Relaxed point defects in CdCuAlTe3 (I-42d)

Each is one defect in a periodic cell, named by the atoms that it adds and removes. Nearby atoms may have rearranged, and its site needn't be the most stable one. Unless it was free, the lattice is the bulk crystal's, which may come from another functional.

Cu in place of one Al atom (Al15Cd16Cu17Te48, charge -1, atomic moments summing to 0.8 μB), relaxed in r2SCAN:
96
Lattice="0 12.3646 0 12.3646 6.1823 0 3.0911 -3.0911 -18.7269" pbc="T T T"
Te 4.605 1.539 -16.955
Te 10.789 1.533 -16.953
Te 13.939 4.647 -16.953
Te 7.754 4.654 -16.965
Te 4.611 7.715 -16.961
Te 10.793 7.713 -16.957
Te 7.758 10.822 -16.955
Te 13.936 10.829 -16.955
Cu 3.093 0 -15.502
Al 6.182 3.099 -15.522
Al 12.364 3.089 -15.513
Cu 3.089 6.186 -15.505
Cu 9.271 6.181 -15.505
Al 6.179 9.272 -15.515
Al 12.365 9.269 -15.518
Cu 9.271 12.362 -15.504
Te 7.773 1.548 -14.057
Te 10.77 10.814 -14.051
Te 4.59 4.642 -14.048
Te 10.772 4.639 -14.046
Te 7.772 7.721 -14.048
Te 13.953 7.72 -14.049
Te 4.588 10.819 -14.044
Te 13.957 13.909 -14.045
Al 6.186 0.004 -12.572
Cu 3.091 3.089 -12.605
Cu 9.267 3.094 -12.599
Al 6.171 6.191 -12.559
Al 12.374 6.169 -12.558
Cu 3.093 9.271 -12.579
Cu 9.279 9.262 -12.597
Al 12.359 12.359 -12.572
Te 7.759 10.799 -11.155
Te 13.938 10.799 -11.151
Te 10.786 13.926 -11.153
Te 4.606 1.562 -11.15
Te 7.751 4.621 -11.14
Te 13.939 4.622 -11.122
Te 4.609 7.739 -11.118
Te 10.794 7.737 -11.137
Cd 6.167 3.095 -9.358
Cd 12.378 9.27 -9.358
Cd 9.273 12.361 -9.368
Cd 3.179 -0.057 -9.325
Cd 3.004 6.234 -9.326
Cd 9.272 6.178 -9.349
Cd 6.129 9.359 -9.335
Cd 12.416 15.371 -9.335
Te 1.546 1.5 -7.594
Te 4.638 4.682 -7.592
Te 10.861 4.666 -7.597
Te 7.686 7.698 -7.597
Te 10.825 10.834 -7.588
Te 7.726 13.899 -7.59
Te 1.55 7.731 -7.531
Te 4.634 10.814 -7.529
Al 3.091 3.092 -6.162
Al 9.256 9.26 -6.167
Cu 6.173 12.35 -6.186
Cu 12.374 12.385 -6.183
Al 9.292 15.471 -6.165
Cu 6.15 6.209 -6.099
Cu 12.399 6.157 -6.099
Cu 3.094 9.27 -6.149
Te 4.637 1.484 -4.693
Te 1.547 4.698 -4.689
Te 7.724 4.697 -4.685
Te 4.594 7.713 -4.697
Te 10.823 7.667 -4.686
Te 1.594 10.834 -4.702
Te 7.725 10.862 -4.69
Te 10.822 13.869 -4.687
Al 6.154 9.228 -3.257
Al 12.397 15.503 -3.257
Al 6.176 3.085 -3.232
Cu 3.127 6.203 -3.244
Cu 9.273 6.185 -3.223
Al 12.371 9.279 -3.233
Cu 3.055 12.352 -3.245
Cu 9.271 12.367 -3.249
Te 1.559 1.526 -1.78
Te 4.623 4.656 -1.781
Te 1.559 7.707 -1.797
Te 7.752 7.708 -1.778
Te 4.624 10.841 -1.799
Te 10.805 10.846 -1.789
Te 7.741 13.882 -1.787
Te 10.796 17.022 -1.78
Cd 3.093 3.092 0
Cd 0.008 6.195 -0.023
Cd 6.189 6.184 -0.019
Cd 12.358 6.178 -0.019
Cd 3.09 9.278 -0.03
Cd 9.281 9.274 -0.007
Cd 6.174 12.346 -0.022
Cd 9.27 15.454 -0.008

Cd in place of one Te atom (Al16Cd17Cu16Te47, charge -2), relaxed in r2SCAN:
96
Lattice="0 12.3646 0 12.3646 6.1823 0 3.0911 -3.0911 -18.7269" pbc="T T T"
Cd 9.107 9.459 -18.661
Cd 12.529 12.238 -18.672
Cd 3.324 2.275 -18.625
Te 7.472 11.09 -17.052
Te 10.782 1.399 -16.997
Te 13.804 4.566 -17.017
Te 4.618 7.715 -16.974
Te 10.772 7.834 -16.996
Te 14.181 10.604 -17.048
Te 7.878 4.71 -16.949
Cd 4.455 1.442 -16.27
Al 6.334 3.006 -15.561
Al 12.292 3.009 -15.558
Al 6.164 9.344 -15.577
Al 12.45 9.285 -15.558
Cu 3.123 6.11 -15.54
Cu 9.342 6.267 -15.51
Cu 9.19 12.314 -15.525
Cu 2.753 -0.171 -15.437
Te 4.7 4.667 -14.052
Te 10.781 4.652 -14.058
Te 7.773 7.793 -14.085
Te 4.546 10.837 -14.06
Te 10.803 10.814 -14.105
Te 13.967 13.871 -14.106
Te 13.908 7.708 -13.977
Te 7.931 1.556 -13.933
Cu 3.148 3.128 -12.654
Al 6.206 0.029 -12.631
Al 6.187 6.238 -12.59
Cu 3.068 9.251 -12.629
Cu 9.289 9.304 -12.63
Al 12.385 12.348 -12.612
Cu 9.371 3.138 -12.513
Al 12.303 6.214 -12.53
Te 4.625 1.571 -11.171
Te 13.931 4.624 -11.165
Te 7.745 10.806 -11.166
Te 13.952 10.784 -11.163
Te 7.766 4.662 -11.135
Te 4.6 7.772 -11.127
Te 10.724 7.773 -11.086
Te 10.872 13.91 -11.111
Cd 3.095 0.007 -9.405
Cd 6.19 3.102 -9.391
Cd 3.096 6.17 -9.377
Cd 6.179 9.299 -9.371
Cd 12.367 9.285 -9.366
Cd 9.274 12.358 -9.394
Cd 12.436 15.441 -9.353
Cd 9.24 6.192 -9.314
Te 1.552 1.524 -7.596
Te 4.656 4.658 -7.585
Te 10.87 4.657 -7.62
Te 1.562 7.685 -7.56
Te 7.679 7.724 -7.563
Te 10.823 10.848 -7.583
Te 4.642 10.867 -7.597
Te 7.733 13.893 -7.605
Cu 12.398 6.163 -6.154
Al 9.315 15.462 -6.174
Al 3.097 3.096 -6.131
Cu 6.158 6.193 -6.116
Al 3.102 9.291 -6.137
Al 9.268 9.272 -6.139
Cu 6.183 12.384 -6.15
Cu 12.365 12.354 -6.121
Te 4.658 1.504 -4.678
Te 1.54 4.674 -4.667
Te 7.765 4.686 -4.727
Te 10.818 7.639 -4.725
Te 4.62 7.7 -4.663
Te 1.553 10.862 -4.664
Te 7.706 10.87 -4.693
Te 10.83 13.873 -4.681
Cu 9.226 12.41 -3.263
Al 6.231 3.111 -3.225
Cu 3.054 6.231 -3.192
Cu 9.289 6.164 -3.233
Al 12.346 9.214 -3.227
Al 6.167 9.29 -3.185
Cu 3.094 12.378 -3.217
Al 12.409 15.42 -3.158
Te 4.681 4.678 -1.859
Te 10.743 10.813 -1.889
Te 1.612 1.583 -1.78
Te 7.741 7.694 -1.803
Te 7.741 13.889 -1.751
Te 10.822 17.015 -1.77
Te 1.443 7.586 -1.679
Te 4.606 10.85 -1.739
Cd 0.057 0.041 -0.042
Cd 2.613 3.834 -0.044
Cd 6.186 6.146 -0.004
Cd 3.071 9.171 -0.014
Cd 9.216 9.328 -0.028

Cd in place of one Al atom (Al15Cd17Cu16Te48, charge -1), relaxed in r2SCAN:
96
Lattice="0 12.3646 0 12.3646 6.1823 0 3.0911 -3.0911 -18.7269" pbc="T T T"
Cd 6.181 0 -18.701
Cd 12.388 6.187 -18.715
Cd 12.341 12.357 -18.712
Te 7.752 4.653 -16.96
Te 4.61 7.716 -16.957
Te 10.793 7.713 -16.953
Te 13.938 10.831 -16.951
Te 4.599 1.546 -16.949
Te 10.783 1.537 -16.939
Te 13.944 4.64 -16.941
Te 7.758 10.817 -16.946
Cu 3.096 -0.004 -15.503
Al 6.178 3.101 -15.522
Al 12.363 3.09 -15.509
Cu 3.087 6.191 -15.506
Cu 9.272 6.18 -15.506
Al 6.18 9.268 -15.512
Al 12.367 9.27 -15.521
Cu 9.267 12.361 -15.502
Te 7.767 1.547 -14.065
Te 4.592 4.653 -14.059
Te 7.776 7.721 -14.052
Te 13.953 7.715 -14.06
Te 10.775 10.815 -14.061
Te 10.769 4.639 -14.05
Te 4.589 10.817 -14.046
Te 13.957 13.91 -14.045
Al 6.185 0.004 -12.581
Cu 3.091 3.092 -12.639
Cu 9.254 3.099 -12.616
Al 6.18 6.187 -12.571
Al 12.367 6.176 -12.571
Cu 3.092 9.27 -12.588
Cu 9.289 9.26 -12.612
Al 12.359 12.359 -12.581
Te 4.614 1.586 -11.177
Te 7.776 10.805 -11.18
Te 13.927 10.775 -11.178
Te 10.766 13.92 -11.18
Te 7.749 4.621 -11.146
Te 13.935 4.625 -11.14
Te 4.612 7.734 -11.138
Te 10.792 7.735 -11.143
Cd 3.123 0.012 -9.377
Cd 6.178 3.086 -9.357
Cd 3.061 6.161 -9.377
Cd 9.273 6.175 -9.354
Cd 6.19 9.306 -9.384
Cd 12.366 9.275 -9.359
Cd 9.273 12.361 -9.372
Cd 12.353 15.42 -9.386
Te 1.416 7.586 -7.683
Te 4.771 10.959 -7.681
Te 1.534 1.519 -7.591
Te 4.653 4.662 -7.588
Te 10.862 4.676 -7.598
Te 7.691 7.687 -7.602
Te 10.79 10.812 -7.591
Te 7.764 13.919 -7.588
Al 3.092 3.092 -6.154
Cd 3.089 9.274 -6.163
Al 9.224 9.265 -6.152
Cu 6.217 6.143 -6.126
Cu 12.333 6.231 -6.124
Cu 12.328 12.317 -6.146
Cu 6.224 12.415 -6.145
Al 9.327 15.466 -6.148
Te 4.639 1.496 -4.681
Te 1.547 4.686 -4.679
Te 7.762 4.664 -4.675
Te 10.787 7.706 -4.674
Te 7.711 10.87 -4.673
Te 10.84 13.859 -4.673
Te 4.736 7.579 -4.604
Te 1.449 10.969 -4.601
Al 6.192 3.082 -3.22
Cu 3.111 6.154 -3.209
Cu 9.273 6.186 -3.218
Al 6.188 9.233 -3.21
Al 12.358 9.285 -3.217
Cu 3.079 12.392 -3.211
Cu 9.272 12.369 -3.242
Al 12.359 15.5 -3.207
Te 1.55 1.549 -1.755
Te 4.635 4.627 -1.752
Te 1.567 7.709 -1.798
Te 4.621 10.838 -1.793
Te 10.802 10.857 -1.776
Te 7.742 13.873 -1.774
Te 7.773 7.708 -1.745
Te 10.769 17.022 -1.743
Cd 0.01 6.201 -0.022
Cd 6.188 6.184 -0.011
Cd 12.359 6.179 -0.014
Cd 3.09 9.277 -0.02
Cd 6.172 12.345 -0.016

Al in place of one Te atom (Al17Cd16Cu16Te47, charge +3), relaxed in r2SCAN:
96
Lattice="0 12.3646 0 12.3646 6.1823 0 3.0911 -3.0911 -18.7269" pbc="T T T"
Cd 6.005 -0.022 -18.718
Cd 9.257 3.06 -18.722
Cd 6.212 6.168 -18.688
Cd 12.399 12.349 -18.705
Te 10.802 1.511 -16.953
Te 13.901 4.614 -17.041
Te 4.62 7.731 -16.96
Te 10.728 7.752 -16.959
Te 7.726 4.581 -16.904
Te 14.031 10.792 -16.931
Te 7.745 10.913 -16.934
Al 4.937 0.815 -16.253
Al 6.251 9.227 -15.556
Al 12.37 9.257 -15.556
Al 12.367 3.062 -15.524
Cu 3.153 6.194 -15.492
Cu 9.265 6.168 -15.503
Cu 9.302 12.367 -15.461
Cu 2.877 -0.23 -15.356
Al 6.217 3.07 -15.367
Te 10.81 4.651 -14.07
Te 14.015 7.767 -14.057
Te 10.82 10.806 -14.06
Te 4.71 10.892 -14.071
Te 13.989 13.908 -14.076
Te 4.589 4.648 -14.012
Te 7.814 7.73 -14.043
Te 7.877 1.55 -13.947
Cu 3.114 3.121 -12.556
Al 6.209 6.207 -12.564
Al 12.4 6.18 -12.574
Cu 3.071 9.316 -12.632
Cu 9.323 9.277 -12.599
Al 12.402 12.361 -12.583
Cu 9.373 3.163 -12.531
Al 6.268 0.06 -12.441
Te 10.835 7.746 -11.161
Te 4.63 7.819 -11.195
Te 4.618 1.584 -11.107
Te 7.77 4.645 -11.134
Te 13.962 4.632 -11.141
Te 7.803 10.776 -11.122
Te 13.953 10.816 -11.129
Te 10.815 13.903 -11.146
Cd 3.111 6.24 -9.395
Cd 9.318 6.201 -9.359
Cd 12.375 9.287 -9.356
Cd 12.366 15.465 -9.366
Cd 3.106 0.006 -9.332
Cd 6.202 3.127 -9.337
Cd 6.197 9.282 -9.341
Cd 9.284 12.374 -9.33
Te 1.525 1.522 -7.586
Te 4.648 4.703 -7.606
Te 10.837 4.659 -7.582
Te 1.526 7.701 -7.597
Te 7.718 7.689 -7.596
Te 4.664 10.848 -7.577
Te 10.844 10.847 -7.58
Te 7.709 13.893 -7.578
Al 3.091 3.113 -6.181
Al 3.092 9.273 -6.163
Al 9.263 9.277 -6.167
Cu 6.183 6.189 -6.142
Cu 12.356 6.19 -6.147
Cu 6.178 12.381 -6.137
Cu 12.364 12.375 -6.143
Al 9.264 15.463 -6.14
Te 4.633 1.518 -4.688
Te 1.546 4.699 -4.694
Te 7.697 4.696 -4.67
Te 4.632 7.67 -4.684
Te 10.789 7.658 -4.698
Te 1.542 10.884 -4.7
Te 7.71 10.872 -4.689
Te 10.82 13.86 -4.681
Al 12.369 9.248 -3.288
Cu 3.121 12.345 -3.265
Al 6.154 3.103 -3.195
Cu 3.126 6.143 -3.238
Cu 9.257 6.172 -3.23
Al 6.174 9.27 -3.221
Cu 9.263 12.357 -3.249
Al 12.377 15.464 -3.241
Te 1.551 1.487 -1.834
Te 1.624 7.717 -1.81
Te 7.704 7.668 -1.782
Te 10.732 10.739 -1.831
Te 4.607 10.839 -1.764
Te 7.765 13.908 -1.788
Te 10.791 17.004 -1.797
Te 4.546 4.627 -1.7
Cd 12.075 12.585 -0.347
Cd 0.016 12.317 -0.068
Cd 6.175 12.415 -0.068
Cd 9.155 9.273 0

Al in place of one Te atom (Al17Cd16Cu16Te47, charge -1), loosely relaxed in r2SCAN:
96
Lattice="0 12.3646 0 12.3646 6.1823 0 3.0911 -3.0911 -18.7269" pbc="T T T"
Cd 3.106 -3.049 -18.724
Cd 9.309 3.049 -18.713
Cd 6.214 6.138 -18.702
Cd 12.331 6.241 -18.717
Cd 9.119 9.473 -18.658
Cd 12.573 12.201 -18.654
Te 10.842 1.403 -16.992
Te 4.613 7.718 -16.962
Te 10.747 7.824 -16.982
Te 14.243 10.538 -17.035
Te 7.465 11.105 -17.032
Te 13.867 4.633 -16.947
Te 7.844 4.659 -16.937
Al 4.465 1.408 -16.444
Al 6.215 3.034 -15.566
Cu 2.991 -0.069 -15.454
Al 12.332 3.032 -15.543
Cu 3.116 6.105 -15.54
Cu 9.319 6.232 -15.508
Al 12.455 9.25 -15.549
Al 6.139 9.346 -15.545
Cu 9.214 12.338 -15.526
Te 10.775 4.632 -14.057
Te 7.77 7.782 -14.092
Te 10.807 10.807 -14.121
Te 13.971 13.859 -14.097
Te 7.851 1.556 -13.989
Te 4.66 4.658 -14.031
Te 13.929 7.685 -13.982
Te 4.548 10.795 -13.983
Al 6.206 0.012 -12.596
Cu 3.125 3.107 -12.623
Cu 9.324 3.108 -12.552
Al 6.197 6.22 -12.586
Cu 3.055 9.209 -12.582
Cu 9.296 9.293 -12.642
Al 12.371 12.346 -12.608
Al 12.326 6.173 -12.538
Te 4.626 1.564 -11.15
Te 7.769 10.798 -11.156
Te 13.94 10.789 -11.157
Te 7.769 4.647 -11.138
Te 13.929 4.601 -11.136
Te 4.609 7.736 -11.114
Te 10.757 7.756 -11.12
Te 10.835 13.907 -11.131
Cd 3.103 -0.005 -9.385
Cd 6.194 3.101 -9.377
Cd 3.088 6.156 -9.359
Cd 6.185 9.288 -9.374
Cd 12.368 9.272 -9.366
Cd 9.284 12.353 -9.373
Cd 9.265 6.185 -9.333
Cd 12.396 15.427 -9.345
Te 1.551 1.517 -7.592
Te 4.658 4.654 -7.574
Te 10.854 4.652 -7.594
Te 1.556 7.689 -7.557
Te 7.7 7.714 -7.577
Te 10.836 10.841 -7.576
Te 4.66 10.858 -7.587
Te 7.735 13.889 -7.596
Al 3.099 3.088 -6.13
Cu 6.179 6.189 -6.125
Cu 12.39 6.167 -6.146
Al 3.11 9.285 -6.138
Al 9.27 9.269 -6.141
Cu 6.196 12.377 -6.139
Cu 12.369 12.356 -6.116
Al 9.292 15.457 -6.148
Te 4.662 1.5 -4.671
Te 1.547 4.674 -4.663
Te 7.74 4.684 -4.689
Te 10.81 7.64 -4.71
Te 4.65 7.7 -4.669
Te 1.559 10.869 -4.668
Te 7.731 10.874 -4.674
Te 10.829 13.868 -4.67
Al 6.211 3.098 -3.192
Cu 3.099 6.21 -3.219
Cu 9.283 6.162 -3.217
Al 12.335 9.227 -3.233
Al 6.187 9.292 -3.177
Cu 3.11 12.369 -3.221
Cu 9.26 12.388 -3.222
Al 12.389 15.448 -3.182
Te 1.573 1.541 -1.795
Te 4.652 4.673 -1.8
Te 7.759 7.704 -1.773
Te 10.802 10.832 -1.818
Te 1.553 7.682 -1.746
Te 4.628 10.868 -1.736
Te 7.757 13.892 -1.732
Te 10.817 17.009 -1.749
Cd 2.605 3.628 -0.08
Cd 0.47 5.584 -0.08

Al in place of one Te atom (Al17Cd16Cu16Te47, charge -3), loosely relaxed in r2SCAN:
96
Lattice="0 12.3646 0 12.3646 6.1823 0 3.0911 -3.0911 -18.7269" pbc="T T T"
Cd 9.269 9.27 -18.684
Cd 12.355 12.366 -18.682
Cd 5.945 0.431 -18.462
Cd 3.529 2.859 -18.519
Te 10.686 1.502 -16.961
Te 4.603 7.709 -16.96
Te 10.852 7.702 -16.959
Te 7.721 10.808 -16.976
Te 13.958 10.823 -17.009
Te 13.893 4.584 -16.938
Te 7.758 4.666 -16.948
Al 4.344 1.312 -16.684
Al 6.027 2.895 -15.788
Al 12.295 3.039 -15.559
Al 12.422 9.3 -15.552
Cu 3.069 6.156 -15.505
Cu 9.296 6.187 -15.524
Al 6.209 9.259 -15.539
Cu 9.212 12.299 -15.481
Cu 3.015 -0.138 -15.433
Te 7.795 1.561 -14.052
Te 4.629 4.642 -14.082
Te 13.936 13.906 -14.062
Te 10.765 4.633 -14.04
Te 7.782 7.707 -14.04
Te 13.951 7.699 -14.038
Te 4.602 10.748 -14.003
Te 10.78 10.79 -14.049
Cu 3.116 3.116 -12.655
Al 6.212 0.014 -12.646
Cu 9.284 3.068 -12.593
Al 6.145 6.164 -12.605
Al 12.331 6.221 -12.58
Cu 3.074 9.232 -12.575
Cu 9.264 9.269 -12.593
Al 12.371 12.343 -12.603
Te 4.616 1.556 -11.179
Te 13.925 4.632 -11.159
Te 13.947 10.788 -11.151
Te 7.749 4.613 -11.15
Te 4.609 7.728 -11.102
Te 10.748 7.747 -11.093
Te 7.748 10.811 -11.145
Te 10.824 13.913 -11.137
Cd 3.096 0.012 -9.401
Cd 6.176 3.078 -9.398
Cd 3.095 6.154 -9.356
Cd 9.225 6.168 -9.352
Cd 6.175 9.292 -9.375
Cd 12.353 9.296 -9.376
Cd 9.276 12.364 -9.383
Cd 12.395 15.449 -9.379
Te 1.545 1.54 -7.609
Te 4.665 4.648 -7.581
Te 10.849 4.664 -7.612
Te 1.549 7.702 -7.58
Te 7.7 7.723 -7.577
Te 4.642 10.865 -7.594
Te 10.824 10.856 -7.579
Te 7.726 13.894 -7.598
Cu 12.367 6.206 -6.165
Al 9.291 15.469 -6.159
Al 3.09 3.1 -6.131
Cu 6.181 6.19 -6.13
Al 3.096 9.289 -6.139
Al 9.27 9.279 -6.134
Cu 6.181 12.382 -6.143
Cu 12.361 12.379 -6.129
Te 4.649 1.51 -4.683
Te 1.541 4.69 -4.684
Te 7.752 4.695 -4.697
Te 4.643 7.693 -4.681
Te 10.826 7.688 -4.695
Te 1.547 10.9 -4.711
Te 7.718 10.877 -4.689
Te 10.817 13.885 -4.683
Al 6.191 3.121 -3.2
Cu 3.093 6.203 -3.222
Cu 9.285 6.199 -3.224
Al 6.187 9.284 -3.192
Al 12.356 9.273 -3.173
Cu 3.077 12.389 -3.227
Cu 9.276 12.361 -3.224
Al 12.374 15.492 -3.209
Te 1.628 1.598 -1.782
Te 4.616 4.641 -1.804
Te 1.519 7.721 -1.814
Te 7.766 7.731 -1.769
Te 4.621 10.854 -1.781
Te 10.874 10.927 -1.791
Te 7.738 13.888 -1.779
Te 10.81 17.049 -1.76
Cd 0.077 0.072 -0.029
Cd 6.117 6.212 -0.031
Cd 3.082 9.226 -0.007
Cd 9.391 9.331 -0.031

Al in place of one Te atom (Al17Cd16Cu16Te47, charge +2, atomic moments summing to 0.5 μB), relaxed in r2SCAN:
96
Lattice="0 12.3646 0 12.3646 6.1823 0 3.0911 -3.0911 -18.7269" pbc="T T T"
Cd 5.911 0.008 -18.694
Cd 9.231 3.055 -18.716
Cd 6.22 6.154 -18.68
Cd 12.399 12.344 -18.71
Te 10.801 1.502 -16.956
Te 13.895 4.593 -17.037
Te 4.632 7.736 -16.963
Te 10.737 7.741 -16.955
Te 7.734 10.924 -16.957
Te 7.711 4.564 -16.891
Te 14.039 10.787 -16.931
Al 4.84 0.935 -16.335
Al 6.257 9.251 -15.564
Al 12.369 9.259 -15.556
Al 12.355 3.055 -15.519
Cu 3.154 6.203 -15.495
Cu 9.251 6.157 -15.505
Cu 9.307 12.352 -15.464
Cu 2.871 -0.222 -15.374
Al 6.179 3.043 -15.352
Te 10.809 4.655 -14.065
Te 14.02 7.776 -14.064
Te 10.826 10.809 -14.054
Te 4.708 10.915 -14.093
Te 13.989 13.912 -14.073
Te 7.898 1.556 -13.954
Te 4.601 4.677 -13.996
Te 7.809 7.74 -14.048
Cu 3.129 3.122 -12.563
Al 6.212 6.222 -12.556
Al 12.407 6.18 -12.58
Cu 3.086 9.329 -12.647
Cu 9.321 9.275 -12.599
Al 12.407 12.366 -12.572
Al 6.285 0.066 -12.474
Cu 9.374 3.153 -12.526
Te 10.845 7.749 -11.163
Te 4.628 7.829 -11.189
Te 4.635 1.58 -11.118
Te 13.971 4.638 -11.145
Te 7.773 4.652 -11.131
Te 7.8 10.78 -11.125
Te 13.957 10.81 -11.129
Te 10.835 13.914 -11.128
Cd 3.118 6.233 -9.393
Cd 9.317 6.203 -9.361
Cd 12.377 9.288 -9.351
Cd 12.386 15.471 -9.35
Cd 3.114 0.01 -9.337
Cd 6.204 3.126 -9.341
Cd 6.194 9.291 -9.337
Cd 9.288 12.375 -9.339
Te 1.534 1.523 -7.587
Te 4.649 4.695 -7.602
Te 10.836 4.661 -7.58
Te 1.543 7.699 -7.592
Te 7.718 7.692 -7.599
Te 4.661 10.85 -7.573
Te 10.839 10.845 -7.58
Te 7.714 13.893 -7.584
Al 3.096 3.107 -6.171
Al 3.1 9.267 -6.153
Al 9.262 9.274 -6.163
Cu 6.185 6.19 -6.14
Cu 12.362 6.189 -6.147
Cu 6.182 12.381 -6.137
Cu 12.365 12.375 -6.144
Al 9.263 15.462 -6.137
Te 4.639 1.513 -4.689
Te 1.546 4.695 -4.696
Te 7.696 4.687 -4.666
Te 4.638 7.669 -4.678
Te 10.79 7.655 -4.702
Te 1.545 10.871 -4.7
Te 7.711 10.865 -4.689
Te 10.822 13.857 -4.682
Al 12.37 9.242 -3.29
Cu 3.127 12.331 -3.271
Cu 9.261 12.359 -3.253
Al 6.147 3.1 -3.183
Cu 3.125 6.14 -3.233
Cu 9.254 6.172 -3.231
Al 6.177 9.267 -3.213
Al 12.377 15.457 -3.239
Te 1.553 1.477 -1.854
Te 1.619 7.708 -1.802
Te 7.697 7.658 -1.773
Te 10.735 10.737 -1.833
Te 4.609 10.828 -1.759
Te 7.762 13.897 -1.783
Te 10.793 16.998 -1.799
Te 4.532 4.61 -1.693
Cd 12.1 12.545 -0.32
Cd 0.025 12.317 -0.073
Cd 9.164 9.264 0.001
Cd 6.163 12.414 -0.047

Al in place of one Te atom (Al17Cd16Cu16Te47, charge -2, atomic moments summing to 0.4 μB), loosely relaxed in r2SCAN:
96
Lattice="0 12.3646 0 12.3646 6.1823 0 3.0911 -3.0911 -18.7269" pbc="T T T"
Cd 5.766 0.535 -18.676
Cd 3.522 2.624 -18.71
Cd 6.196 6.143 -18.717
Cd 9.19 9.381 -18.657
Cd 12.471 12.283 -18.657
Te 10.763 1.447 -16.975
Te 4.604 7.709 -16.958
Te 10.793 7.765 -16.969
Te 14.101 10.67 -17.034
Te 7.576 10.966 -17.024
Te 13.878 4.608 -16.946
Te 7.802 4.667 -16.941
Al 4.413 1.382 -16.571
Al 6.122 2.981 -15.659
Al 12.311 3.034 -15.552
Al 6.177 9.307 -15.551
Al 12.433 9.28 -15.551
Cu 2.996 -0.088 -15.459
Cu 3.087 6.12 -15.526
Cu 9.305 6.209 -15.513
Cu 9.194 12.316 -15.51
Te 7.774 7.746 -14.068
Te 10.783 10.804 -14.09
Te 13.952 13.88 -14.083
Te 7.809 1.562 -14.021
Te 10.769 4.633 -14.05
Te 4.642 4.656 -14.049
Te 13.932 7.693 -14.011
Te 4.566 10.775 -14.008
Al 6.195 0.009 -12.626
Cu 3.112 3.112 -12.64
Cu 9.297 3.088 -12.581
Al 6.171 6.198 -12.593
Al 12.323 6.199 -12.559
Cu 3.064 9.224 -12.586
Cu 9.276 9.283 -12.62
Al 12.364 12.345 -12.611
Te 4.613 1.56 -11.168
Te 13.921 4.615 -11.153
Te 7.752 10.807 -11.155
Te 13.937 10.79 -11.156
Te 7.755 4.628 -11.147
Te 4.605 7.736 -11.108
Te 10.745 7.754 -11.107
Te 10.821 13.91 -11.14
Cd 3.09 0.003 -9.398
Cd 6.179 3.089 -9.391
Cd 3.087 6.158 -9.361
Cd 6.178 9.292 -9.375
Cd 12.356 9.282 -9.371
Cd 9.273 12.358 -9.382
Cd 12.389 15.435 -9.368
Cd 9.243 6.172 -9.345
Te 1.547 1.531 -7.599
Te 4.66 4.656 -7.581
Te 10.852 4.66 -7.605
Te 1.553 7.702 -7.571
Te 7.7 7.719 -7.582
Te 4.647 10.866 -7.594
Te 10.827 10.852 -7.58
Te 7.728 13.895 -7.597
Cu 12.377 6.189 -6.153
Al 9.291 15.466 -6.155
Al 3.095 3.098 -6.133
Cu 6.18 6.192 -6.131
Al 3.102 9.293 -6.138
Al 9.266 9.277 -6.141
Cu 6.186 12.382 -6.143
Cu 12.365 12.373 -6.129
Te 4.654 1.508 -4.678
Te 1.543 4.687 -4.676
Te 7.743 4.691 -4.693
Te 4.645 7.7 -4.678
Te 10.813 7.665 -4.704
Te 1.551 10.888 -4.683
Te 7.723 10.88 -4.682
Te 10.823 13.878 -4.676
Al 6.202 3.108 -3.194
Cu 3.097 6.211 -3.222
Cu 9.28 6.182 -3.219
Al 12.346 9.249 -3.211
Al 6.184 9.291 -3.185
Cu 3.095 12.384 -3.22
Cu 9.262 12.387 -3.225
Al 12.379 15.471 -3.19
Te 1.599 1.576 -1.786
Te 4.639 4.667 -1.805
Te 1.538 7.702 -1.774
Te 7.757 7.717 -1.77
Te 4.628 10.865 -1.757
Te 10.822 10.867 -1.814
Te 7.746 13.894 -1.75
Te 10.811 17.034 -1.754
Cd 0.048 0.056 -0.011
Cd 6.172 6.174 0
Cd 9.304 9.326 -0.004
